Relaxed structures from a DFT study of these cases:
- HfCl4 adsorbed on a full inhibitor layer of 2,2,6,6-tetramethyl-3,5-heptanedione (enol) (bound by Hthd → C11H19O2* + ½ H2; 1.3 per nm²) on bare Cu(111)
- the reaction HfCl4 → HfCl3* + Cl* at a full inhibitor layer of 2,2,6,6-tetramethyl-3,5-heptanedione (enol) (bound by Hthd → C11H19O2* + ½ H2; 1.3 per nm²) on bare Cu(111)
- HfCl4 adsorbed on a full inhibitor layer of 2,2,6,6-tetramethyl-3,5-heptanedione (enol) (bound by Hthd → C11H19O2* + ½ H2; 1.3 per nm²), less one molecule per cell, on bare Cu(111)
- the reaction HfCl4 → HfCl3* + Cl* at a full inhibitor layer of 2,2,6,6-tetramethyl-3,5-heptanedione (enol) (bound by Hthd → C11H19O2* + ½ H2; 1.3 per nm²), less one molecule per cell, on bare Cu(111)

They can include metastable forms and reference structures, such as a clean host or a free molecule. Learned potentials proposed many of the starting structures, and made any amorphous part.

A slab (C22Cl4Cu108H38HfO4), relaxed in r2SCAN+rVV10 with the first 54 atoms held:
177
Lattice="13.0813 0 0 -6.5407 11.3288 0 0 0 25" pbc="T T F"
Cu 2.907 0 6
Cu 7.267 0 6
Cu 11.628 0 6
Cu 0.727 1.259 6
Cu 5.087 1.259 6
Cu 9.448 1.259 6
Cu -1.454 2.518 6
Cu 2.907 2.518 6
Cu 7.267 2.518 6
Cu 0.727 3.776 6
Cu 5.087 3.776 6
Cu 9.448 3.776 6
Cu -1.454 5.035 6
Cu 2.907 5.035 6
Cu 7.267 5.035 6
Cu -3.634 6.294 6
Cu 0.727 6.294 6
Cu 5.087 6.294 6
Cu -1.454 7.553 6
Cu 2.907 7.553 6
Cu 7.267 7.553 6
Cu -3.634 8.811 6
Cu 0.727 8.811 6
Cu 5.087 8.811 6
Cu -5.814 10.07 6
Cu -1.453 10.07 6
Cu 2.907 10.07 6
Cu 1.454 0 8.056
Cu 5.814 0 8.056
Cu 10.174 0 8.056
Cu -0.727 1.259 8.056
Cu 3.634 1.259 8.056
Cu 7.994 1.259 8.056
Cu 1.454 2.518 8.056
Cu 5.814 2.518 8.056
Cu 10.174 2.518 8.056
Cu -0.727 3.776 8.056
Cu 3.634 3.776 8.056
Cu 7.994 3.776 8.056
Cu -2.907 5.035 8.056
Cu 1.454 5.035 8.056
Cu 5.814 5.035 8.056
Cu -0.727 6.294 8.056
Cu 3.634 6.294 8.056
Cu 7.994 6.294 8.056
Cu -2.907 7.553 8.056
Cu 1.454 7.553 8.056
Cu 5.814 7.553 8.056
Cu -5.087 8.811 8.056
Cu -0.727 8.811 8.056
Cu 3.634 8.811 8.056
Cu -2.907 10.07 8.056
Cu 1.454 10.07 8.056
Cu 5.814 10.07 8.056
Cu 2.171 1.246 10.123
Cu 6.551 1.232 10.105
Cu 10.91 1.243 10.126
Cu -0.006 2.49 10.12
Cu 4.343 2.508 10.095
Cu 8.717 2.509 10.082
Cu 2.165 3.751 10.126
Cu 6.534 3.769 10.079
Cu 10.901 3.758 10.085
Cu 0.001 5.028 10.102
Cu 4.35 5.027 10.081
Cu 8.718 5.028 10.092
Cu -2.198 6.296 10.054
Cu 2.15 6.281 10.106
Cu 6.535 6.286 10.085
Cu -0.001 7.544 10.148
Cu 4.35 7.535 10.079
Cu 8.717 7.541 10.092
Cu -2.183 8.79 10.092
Cu 2.163 8.802 10.109
Cu 6.541 8.808 10.102
Cu -4.37 10.065 10.122
Cu -0.002 10.059 10.105
Cu 4.342 10.062 10.132
Cu -2.195 11.32 10.1
Cu 2.168 11.307 10.102
Cu 6.54 11.313 10.121
Cu 0.721 1.231 12.147
Cu 5.104 1.251 12.09
Cu 9.43 1.276 12.098
Cu 7.263 2.531 12.109
Cu 0.7 3.786 12.136
Cu 5.1 3.777 12.11
Cu 9.421 3.785 12.124
Cu 2.925 5.017 12.113
Cu 7.254 5.026 12.121
Cu -1.505 5.077 12.056
Cu 5.091 6.265 12.125
Cu 9.428 6.275 12.146
Cu 2.925 7.512 12.089
Cu 7.267 7.508 12.133
Cu 5.08 8.744 12.104
Cu -3.642 8.764 12.144
Cu -1.49 10.037 12.103
Cu 7.235 0.033 12.182
Cu 2.937 2.541 12.171
Cu 11.577 2.533 12.162
Cu 0.701 6.275 12.249
Cu -1.502 7.521 12.167
Cu 0.68 8.78 12.169
Cu 2.915 10.042 12.171
Cu 7.283 9.983 12.17
Cu -3.604 11.264 12.165
Cu 5.041 11.304 12.17
O 2.337 1.297 13.764
O 6.494 11.18 13.778
Cl 1.416 10.07 14.045
Cl -0.479 2.976 14.293
H 4.737 2.466 14.373
H 4.868 9.239 14.352
H 8.133 3.219 14.474
H 10.58 0.343 14.614
H 2.716 3.814 14.59
Cl 1.257 6.431 14.596
Hf -1.012 5.425 14.702
H 6.709 5.318 14.77
C 2.218 1.229 15.045
H 4.882 0.887 15.145
O 10.106 4.873 15.103
C -6.428 11.212 15.057
C 4.604 1.927 15.318
O -1.728 7.178 15.373
C 5.187 9.232 15.401
H -1.199 9.552 15.39
H -2.872 10.141 15.445
H 6.059 8.577 15.482
C 8.194 3.11 15.563
C 10.825 0.238 15.676
C 1.226 0.465 15.67
C 2.757 3.561 15.654
H 9.15 2.637 15.791
C 3.177 2.097 15.856
H 7.393 2.44 15.877
C 6.747 5.148 15.851
C 9.228 5.355 15.896
C 5.5 10.651 15.892
H 5.306 2.354 16.035
H 4.367 8.805 15.983
H 11.019 1.232 16.083
H 1.785 3.765 16.101
H 3.496 4.219 16.12
H 5.901 4.512 16.118
C -2.011 9.85 16.054
C -2.647 7.466 16.24
H 3.412 11.14 16.175
C 8.057 4.46 16.26
H 6.618 6.111 16.349
C -3.729 6.632 16.467
H -1.681 10.715 16.629
H 1.244 0.448 16.746
Cl -0.566 4.791 17.006
C -2.375 8.725 17.025
H 8.59 6.953 17.157
H -0.286 8.151 17.298
H -4.435 9.343 17.296
C 3.142 1.798 17.356
C 5.793 10.605 17.393
H 3.39 0.759 17.574
H 6.656 9.98 17.625
H 12.5 0.274 17.805
H 2.165 2.026 17.788
C 8.079 4.24 17.785
H 3.874 2.434 17.858
C -1.15 8.412 17.91
C -3.551 9.138 17.902
H 4.928 10.179 17.905
H 7.279 3.546 18.053
H 9.031 3.809 18.103
H 7.921 5.168 18.336
H -3.298 10.05 18.445
H -0.908 9.3 18.499
H -1.352 7.583 18.59
H -3.795 8.375 18.644

A slab (C11Cl4Cu108H19HfO2), relaxed in r2SCAN+rVV10 with the first 54 atoms held:
145
Lattice="13.0813 0 0 -6.5407 11.3288 0 0 0 25" pbc="T T F"
Cu 2.907 0 6
Cu 7.267 0 6
Cu 11.628 0 6
Cu 0.727 1.259 6
Cu 5.087 1.259 6
Cu 9.448 1.259 6
Cu -1.454 2.518 6
Cu 2.907 2.518 6
Cu 7.267 2.518 6
Cu 0.727 3.776 6
Cu 5.087 3.776 6
Cu 9.448 3.776 6
Cu -1.454 5.035 6
Cu 2.907 5.035 6
Cu 7.267 5.035 6
Cu -3.634 6.294 6
Cu 0.727 6.294 6
Cu 5.087 6.294 6
Cu -1.454 7.553 6
Cu 2.907 7.553 6
Cu 7.267 7.553 6
Cu -3.634 8.811 6
Cu 0.727 8.811 6
Cu 5.087 8.811 6
Cu -5.814 10.07 6
Cu -1.453 10.07 6
Cu 2.907 10.07 6
Cu 1.454 0 8.056
Cu 5.814 0 8.056
Cu 10.174 0 8.056
Cu -0.727 1.259 8.056
Cu 3.634 1.259 8.056
Cu 7.994 1.259 8.056
Cu 1.454 2.518 8.056
Cu 5.814 2.518 8.056
Cu 10.174 2.518 8.056
Cu -0.727 3.776 8.056
Cu 3.634 3.776 8.056
Cu 7.994 3.776 8.056
Cu -2.907 5.035 8.056
Cu 1.454 5.035 8.056
Cu 5.814 5.035 8.056
Cu -0.727 6.294 8.056
Cu 3.634 6.294 8.056
Cu 7.994 6.294 8.056
Cu -2.907 7.553 8.056
Cu 1.454 7.553 8.056
Cu 5.814 7.553 8.056
Cu -5.087 8.811 8.056
Cu -0.727 8.811 8.056
Cu 3.634 8.811 8.056
Cu -2.907 10.07 8.056
Cu 1.454 10.07 8.056
Cu 5.814 10.07 8.056
Cu 2.188 1.264 10.073
Cu 6.541 1.26 10.111
Cu 10.901 1.251 10.085
Cu -0.001 2.522 10.078
Cu 4.341 2.505 10.112
Cu 8.72 2.52 10.133
Cu 2.175 3.762 10.118
Cu 6.546 3.764 10.109
Cu 10.887 3.771 10.141
Cu -0.01 5.017 10.132
Cu 4.354 5.026 10.088
Cu 8.72 5.017 10.13
Cu -2.187 6.277 10.11
Cu 2.178 6.284 10.086
Cu 6.537 6.273 10.107
Cu -0.006 7.544 10.083
Cu 4.356 7.546 10.086
Cu 8.716 7.531 10.11
Cu -2.195 8.806 10.084
Cu 2.173 8.8 10.091
Cu 6.535 8.814 10.119
Cu -4.395 10.067 10.11
Cu -0.009 10.058 10.088
Cu 4.35 10.06 10.1
Cu -2.192 11.312 10.085
Cu 2.171 11.316 10.086
Cu 6.525 11.293 10.076
Cu 0.713 1.215 12.02
Cu 5.064 1.224 12.118
Cu 9.455 1.198 12.109
Cu 11.656 2.455 12.135
Cu 5.044 3.771 12.093
Cu 2.907 5.06 12.115
Cu 0.743 6.308 12.112
Cu 5.064 6.298 12.132
Cu -1.434 7.585 12.096
Cu 2.898 7.552 12.136
Cu 7.242 7.552 12.122
Cu -3.634 8.822 12.108
Cu 0.727 8.807 12.133
Cu 5.053 8.792 12.123
Cu 2.893 10.048 12.136
Cu -1.462 10.066 12.123
Cu -3.648 11.327 12.135
Cu 0.719 11.288 12.125
Cu 5.071 11.308 12.135
Cu 7.217 2.442 12.17
Cu 2.893 2.487 12.207
Cu 0.722 3.75 12.177
Cu 9.485 3.705 12.197
Cu -1.394 5.037 12.181
Cu 7.218 5.07 12.157
Cu 9.416 6.346 12.153
Cu 7.254 10.063 12.266
O 7.896 3.706 13.716
O -2.853 5.191 13.731
H 5.386 3.245 14.294
H -1.874 7.605 14.325
Hf 1.225 0.861 14.526
H 7.017 1.317 14.488
Cl 2.046 3.257 14.455
H -0.376 5.567 14.458
Cl 7.008 9.858 14.689
C 7.983 3.813 15.004
C 10.047 5.222 15.011
C 5.543 3.485 15.355
C -2.128 7.49 15.387
Cl 3.27 0.278 15.547
H 5.383 4.558 15.489
C -0.613 5.491 15.525
H -3.134 7.892 15.535
C 7.137 1.553 15.552
C 8.979 4.566 15.627
Cl -0.634 1.594 15.769
C 6.941 3.054 15.818
H -0.507 4.446 15.821
C -2.021 6.021 15.825
H 8.129 1.218 15.865
H 4.781 2.941 15.915
H -1.422 8.099 15.956
H 6.382 0.985 16.099
H 0.126 6.085 16.067
H 8.938 4.62 16.699
C 7.054 3.304 17.323
C -2.265 5.941 17.333
H 6.922 4.359 17.571
H -3.236 6.355 17.613
H 8.011 2.963 17.721
H -2.197 4.914 17.698
H 6.267 2.743 17.83
H -1.498 6.525 17.844

A slab (C11Cu108H19O2), relaxed in r2SCAN+rVV10 with the first 54 atoms held:
140
Lattice="13.0813 0 0 -6.5407 11.3288 0 0 0 25" pbc="T T F"
Cu 2.907 0 6
Cu 7.267 0 6
Cu 11.628 0 6
Cu 0.727 1.259 6
Cu 5.087 1.259 6
Cu 9.448 1.259 6
Cu -1.454 2.518 6
Cu 2.907 2.518 6
Cu 7.267 2.518 6
Cu 0.727 3.776 6
Cu 5.087 3.776 6
Cu 9.448 3.776 6
Cu -1.454 5.035 6
Cu 2.907 5.035 6
Cu 7.267 5.035 6
Cu -3.634 6.294 6
Cu 0.727 6.294 6
Cu 5.087 6.294 6
Cu -1.454 7.553 6
Cu 2.907 7.553 6
Cu 7.267 7.553 6
Cu -3.634 8.811 6
Cu 0.727 8.811 6
Cu 5.087 8.811 6
Cu -5.814 10.07 6
Cu -1.453 10.07 6
Cu 2.907 10.07 6
Cu 1.454 0 8.056
Cu 5.814 0 8.056
Cu 10.174 0 8.056
Cu -0.727 1.259 8.056
Cu 3.634 1.259 8.056
Cu 7.994 1.259 8.056
Cu 1.454 2.518 8.056
Cu 5.814 2.518 8.056
Cu 10.174 2.518 8.056
Cu -0.727 3.776 8.056
Cu 3.634 3.776 8.056
Cu 7.994 3.776 8.056
Cu -2.907 5.035 8.056
Cu 1.454 5.035 8.056
Cu 5.814 5.035 8.056
Cu -0.727 6.294 8.056
Cu 3.634 6.294 8.056
Cu 7.994 6.294 8.056
Cu -2.907 7.553 8.056
Cu 1.454 7.553 8.056
Cu 5.814 7.553 8.056
Cu -5.087 8.811 8.056
Cu -0.727 8.811 8.056
Cu 3.634 8.811 8.056
Cu -2.907 10.07 8.056
Cu 1.454 10.07 8.056
Cu 5.814 10.07 8.056
Cu 2.171 1.246 10.094
Cu 10.893 1.244 10.086
Cu 6.539 1.256 10.113
Cu -0.002 2.505 10.089
Cu 4.352 2.502 10.087
Cu 8.714 2.516 10.133
Cu 2.178 3.767 10.091
Cu 6.541 3.764 10.115
Cu 10.885 3.767 10.132
Cu -0.018 5.021 10.113
Cu 4.354 5.03 10.089
Cu 8.717 5.016 10.133
Cu -2.192 6.274 10.114
Cu 2.18 6.284 10.088
Cu 6.538 6.275 10.115
Cu -0.005 7.539 10.087
Cu 4.354 7.548 10.091
Cu 8.714 7.532 10.114
Cu -2.196 8.801 10.089
Cu 2.173 8.8 10.094
Cu 6.529 8.803 10.092
Cu -4.377 10.061 10.091
Cu -0.014 10.055 10.091
Cu 4.351 10.059 10.097
Cu -2.194 11.311 10.087
Cu 2.168 11.311 10.089
Cu 6.531 11.318 10.098
Cu 0.723 1.232 12.14
Cu 5.047 1.225 12.119
Cu 9.457 1.191 12.117
Cu 2.884 2.492 12.132
Cu 11.648 2.455 12.116
Cu 0.737 3.743 12.128
Cu 5.025 3.76 12.097
Cu 2.887 5.023 12.134
Cu 0.744 6.293 12.118
Cu 5.053 6.293 12.133
Cu 2.899 7.539 12.137
Cu -1.441 7.579 12.098
Cu 7.237 7.567 12.145
Cu -3.651 8.822 12.133
Cu 0.726 8.8 12.134
Cu 5.071 8.798 12.138
Cu 2.897 10.04 12.139
Cu -1.469 10.062 12.134
Cu 7.252 10.059 12.138
Cu -3.652 11.31 12.136
Cu 0.715 11.285 12.129
Cu 5.083 11.295 12.141
Cu 7.212 2.438 12.175
Cu 9.47 3.7 12.191
Cu -1.386 5.025 12.172
Cu 7.211 5.073 12.161
Cu 9.414 6.344 12.161
O 7.851 3.739 13.74
O -2.811 5.105 13.739
H 5.324 3.422 14.319
H -1.294 7.152 14.334
H -0.287 4.829 14.511
H 6.835 1.412 14.554
C 7.952 3.848 15.022
C 10.131 5.075 15.021
C 5.495 3.686 15.369
C -1.577 7.11 15.393
H 5.413 4.772 15.464
H -2.472 7.723 15.527
C 6.958 1.659 15.613
C 9.013 4.511 15.641
C -0.548 4.826 15.574
C -1.807 5.663 15.846
H 7.923 1.268 15.943
C 6.859 3.174 15.851
H -0.685 3.788 15.886
H 4.696 3.221 15.95
H -0.758 7.554 15.963
H 0.298 5.247 16.121
H 6.167 1.149 16.166
H 8.992 4.548 16.715
C 6.983 3.449 17.35
C -2.085 5.66 17.35
H 6.93 4.517 17.572
H -2.974 6.242 17.6
H -2.205 4.647 17.741
H 7.91 3.048 17.763
H 6.155 2.96 17.867
H -1.236 6.113 17.865

A slab (C11Cl4Cu108H19HfO2), relaxed in r2SCAN+rVV10 with the first 54 atoms held:
145
Lattice="13.0813 0 0 -6.5407 11.3288 0 0 0 25" pbc="T T F"
Cu 2.907 0 6
Cu 7.267 0 6
Cu 11.628 0 6
Cu 0.727 1.259 6
Cu 5.087 1.259 6
Cu 9.448 1.259 6
Cu -1.454 2.518 6
Cu 2.907 2.518 6
Cu 7.267 2.518 6
Cu 0.727 3.776 6
Cu 5.087 3.776 6
Cu 9.448 3.776 6
Cu -1.454 5.035 6
Cu 2.907 5.035 6
Cu 7.267 5.035 6
Cu -3.634 6.294 6
Cu 0.727 6.294 6
Cu 5.087 6.294 6
Cu -1.454 7.553 6
Cu 2.907 7.553 6
Cu 7.267 7.553 6
Cu -3.634 8.811 6
Cu 0.727 8.811 6
Cu 5.087 8.811 6
Cu -5.814 10.07 6
Cu -1.453 10.07 6
Cu 2.907 10.07 6
Cu 1.454 0 8.056
Cu 5.814 0 8.056
Cu 10.174 0 8.056
Cu -0.727 1.259 8.056
Cu 3.634 1.259 8.056
Cu 7.994 1.259 8.056
Cu 1.454 2.518 8.056
Cu 5.814 2.518 8.056
Cu 10.174 2.518 8.056
Cu -0.727 3.776 8.056
Cu 3.634 3.776 8.056
Cu 7.994 3.776 8.056
Cu -2.907 5.035 8.056
Cu 1.454 5.035 8.056
Cu 5.814 5.035 8.056
Cu -0.727 6.294 8.056
Cu 3.634 6.294 8.056
Cu 7.994 6.294 8.056
Cu -2.907 7.553 8.056
Cu 1.454 7.553 8.056
Cu 5.814 7.553 8.056
Cu -5.087 8.811 8.056
Cu -0.727 8.811 8.056
Cu 3.634 8.811 8.056
Cu -2.907 10.07 8.056
Cu 1.454 10.07 8.056
Cu 5.814 10.07 8.056
Cu 2.17 1.244 10.088
Cu 10.884 1.24 10.089
Cu 6.538 1.259 10.121
Cu -0.006 2.5 10.082
Cu 4.352 2.499 10.082
Cu 8.716 2.514 10.146
Cu 2.182 3.776 10.105
Cu 6.544 3.765 10.106
Cu 10.884 3.765 10.129
Cu -0.01 5.03 10.131
Cu 4.342 5.032 10.101
Cu 8.722 5.015 10.129
Cu -2.19 6.273 10.113
Cu 2.18 6.285 10.112
Cu 6.541 6.276 10.103
Cu 0.001 7.53 10.111
Cu 8.721 7.531 10.112
Cu 4.34 7.559 10.118
Cu -2.191 8.802 10.086
Cu 2.167 8.779 10.082
Cu 6.526 8.802 10.099
Cu -4.374 10.059 10.088
Cu -0.009 10.061 10.093
Cu 4.367 10.059 10.053
Cu -2.192 11.313 10.088
Cu 2.161 11.326 10.057
Cu 6.53 11.317 10.095
Cu 2.898 10.06 12.024
Cu 0.72 1.221 12.134
Cu 5.056 1.22 12.125
Cu 2.89 2.47 12.122
Cu 11.644 2.452 12.108
Cu 0.72 3.708 12.109
Cu 5.041 3.742 12.08
Cu 7.222 5.075 12.145
Cu 5.091 6.3 12.098
Cu -1.455 7.585 12.102
Cu 7.247 7.571 12.133
Cu -3.649 8.82 12.131
Cu 0.715 8.837 12.131
Cu -1.475 10.067 12.132
Cu 7.261 10.064 12.135
Cu -3.649 11.309 12.135
Cu 5.078 11.292 12.139
Cu 9.453 1.182 12.161
Cu 7.213 2.444 12.187
Cu 9.459 3.696 12.193
Cu -1.406 5.013 12.171
Cu 2.906 4.988 12.17
Cu 0.712 6.296 12.168
Cu 9.416 6.341 12.158
Cu 2.916 7.595 12.206
Cu 5.078 8.829 12.191
Cu 0.727 11.3 12.152
O 7.782 3.799 13.735
O -2.833 5.054 13.724
Cl 2.212 6.243 14.047
H 5.183 3.819 14.228
H -1.107 6.93 14.283
H -0.392 4.48 14.537
Hf 3.372 10.4 14.481
H 6.497 1.683 14.641
C 7.828 4.011 15.01
C 10.091 5.068 15.008
Cl 10.291 1.223 15.326
C 5.364 4.158 15.258
H 5.416 5.25 15.253
C -1.392 6.947 15.343
Cl 5.018 8.972 15.311
H -2.201 7.669 15.468
Cl 1.367 9.755 15.478
C -0.649 4.555 15.599
C 8.915 4.636 15.623
C 6.553 1.99 15.69
C 6.636 3.517 15.828
H 4.496 3.854 15.846
C -1.799 5.55 15.83
H -0.519 7.296 15.898
H -0.914 3.558 15.956
H 7.419 1.505 16.141
H 0.241 4.897 16.129
H 5.652 1.627 16.189
H 8.871 4.736 16.692
C 6.737 3.876 17.311
C -2.091 5.622 17.329
H 6.783 4.956 17.465
H -2.908 6.311 17.551
H -2.333 4.641 17.742
H 7.605 3.413 17.783
H 5.847 3.505 17.823
H -1.2 5.986 17.843

A slab (C11Cl4Cu108H19HfO2), relaxed in r2SCAN+rVV10 with the first 54 atoms held:
145
Lattice="13.0813 0 0 -6.5407 11.3288 0 0 0 25" pbc="T T F"
Cu 2.907 0 6
Cu 7.267 0 6
Cu 11.628 0 6
Cu 0.727 1.259 6
Cu 5.087 1.259 6
Cu 9.448 1.259 6
Cu -1.454 2.518 6
Cu 2.907 2.518 6
Cu 7.267 2.518 6
Cu 0.727 3.776 6
Cu 5.087 3.776 6
Cu 9.448 3.776 6
Cu -1.454 5.035 6
Cu 2.907 5.035 6
Cu 7.267 5.035 6
Cu -3.634 6.294 6
Cu 0.727 6.294 6
Cu 5.087 6.294 6
Cu -1.454 7.553 6
Cu 2.907 7.553 6
Cu 7.267 7.553 6
Cu -3.634 8.811 6
Cu 0.727 8.811 6
Cu 5.087 8.811 6
Cu -5.814 10.07 6
Cu -1.453 10.07 6
Cu 2.907 10.07 6
Cu 1.454 0 8.056
Cu 5.814 0 8.056
Cu 10.174 0 8.056
Cu -0.727 1.259 8.056
Cu 3.634 1.259 8.056
Cu 7.994 1.259 8.056
Cu 1.454 2.518 8.056
Cu 5.814 2.518 8.056
Cu 10.174 2.518 8.056
Cu -0.727 3.776 8.056
Cu 3.634 3.776 8.056
Cu 7.994 3.776 8.056
Cu -2.907 5.035 8.056
Cu 1.454 5.035 8.056
Cu 5.814 5.035 8.056
Cu -0.727 6.294 8.056
Cu 3.634 6.294 8.056
Cu 7.994 6.294 8.056
Cu -2.907 7.553 8.056
Cu 1.454 7.553 8.056
Cu 5.814 7.553 8.056
Cu -5.087 8.811 8.056
Cu -0.727 8.811 8.056
Cu 3.634 8.811 8.056
Cu -2.907 10.07 8.056
Cu 1.454 10.07 8.056
Cu 5.814 10.07 8.056
Cu 8.702 0 10.056
Cu 2.171 1.245 10.088
Cu 10.884 1.24 10.091
Cu 6.538 1.26 10.122
Cu -0.005 2.501 10.081
Cu 4.353 2.5 10.082
Cu 8.716 2.515 10.148
Cu 2.182 3.777 10.106
Cu 6.545 3.766 10.106
Cu 10.885 3.766 10.128
Cu -0.01 5.031 10.132
Cu 4.342 5.034 10.102
Cu 8.723 5.017 10.13
Cu -2.19 6.274 10.114
Cu 2.18 6.286 10.113
Cu 6.542 6.277 10.103
Cu 0.002 7.532 10.113
Cu 8.722 7.533 10.112
Cu 4.339 7.56 10.117
Cu -2.191 8.803 10.087
Cu 2.167 8.78 10.081
Cu 6.526 8.803 10.1
Cu -4.374 10.06 10.089
Cu -0.009 10.061 10.095
Cu 4.368 10.06 10.054
Cu -2.192 11.314 10.089
Cu 6.531 11.318 10.096
Cu 2.899 10.06 12.018
Cu 0.721 1.223 12.135
Cu 5.056 1.221 12.126
Cu 2.891 2.471 12.123
Cu 11.645 2.453 12.106
Cu 0.72 3.71 12.109
Cu 5.04 3.743 12.081
Cu 7.222 5.079 12.146
Cu 5.091 6.303 12.097
Cu -1.455 7.586 12.105
Cu 7.246 7.574 12.135
Cu -3.648 8.821 12.134
Cu 0.716 8.84 12.137
Cu -1.475 10.068 12.133
Cu 7.262 10.065 12.137
Cu -3.65 11.309 12.136
Cu 5.08 11.292 12.141
Cu 9.453 1.183 12.166
Cu 7.213 2.446 12.187
Cu 9.459 3.697 12.192
Cu -1.407 5.016 12.172
Cu 2.905 4.99 12.172
Cu 0.711 6.299 12.168
Cu 9.417 6.342 12.161
Cu 2.915 7.598 12.206
Cu 5.078 8.83 12.192
Cu 0.728 11.302 12.152
O 7.767 3.806 13.738
O -2.832 5.031 13.731
Cl 2.208 6.243 14.052
H 5.17 3.968 14.236
H -1.093 6.891 14.323
H -0.391 4.428 14.511
Hf 3.28 10.365 14.481
H 6.39 1.748 14.602
C 7.814 4.015 15.013
C 10.097 5.028 15.014
Cl 10.178 1.21 15.284
C 5.364 4.263 15.277
H 5.464 5.352 15.303
C -1.362 6.879 15.387
Cl 4.932 8.97 15.351
Cl 1.254 9.732 15.444
H -2.161 7.609 15.544
C -0.645 4.474 15.575
C 8.913 4.616 15.628
C 6.452 2.033 15.657
C 6.607 3.551 15.827
C -1.782 5.475 15.84
H -0.918 3.469 15.902
H 4.483 3.98 15.857
H -0.478 7.201 15.94
H 7.291 1.498 16.105
H 5.531 1.703 16.143
H 0.252 4.791 16.111
H 8.871 4.708 16.698
C 6.729 3.872 17.317
C -2.063 5.507 17.343
H 6.815 4.945 17.496
H -2.864 6.206 17.592
H -2.323 4.519 17.728
H 7.584 3.367 17.772
H 5.83 3.521 17.827
H -1.162 5.836 17.863
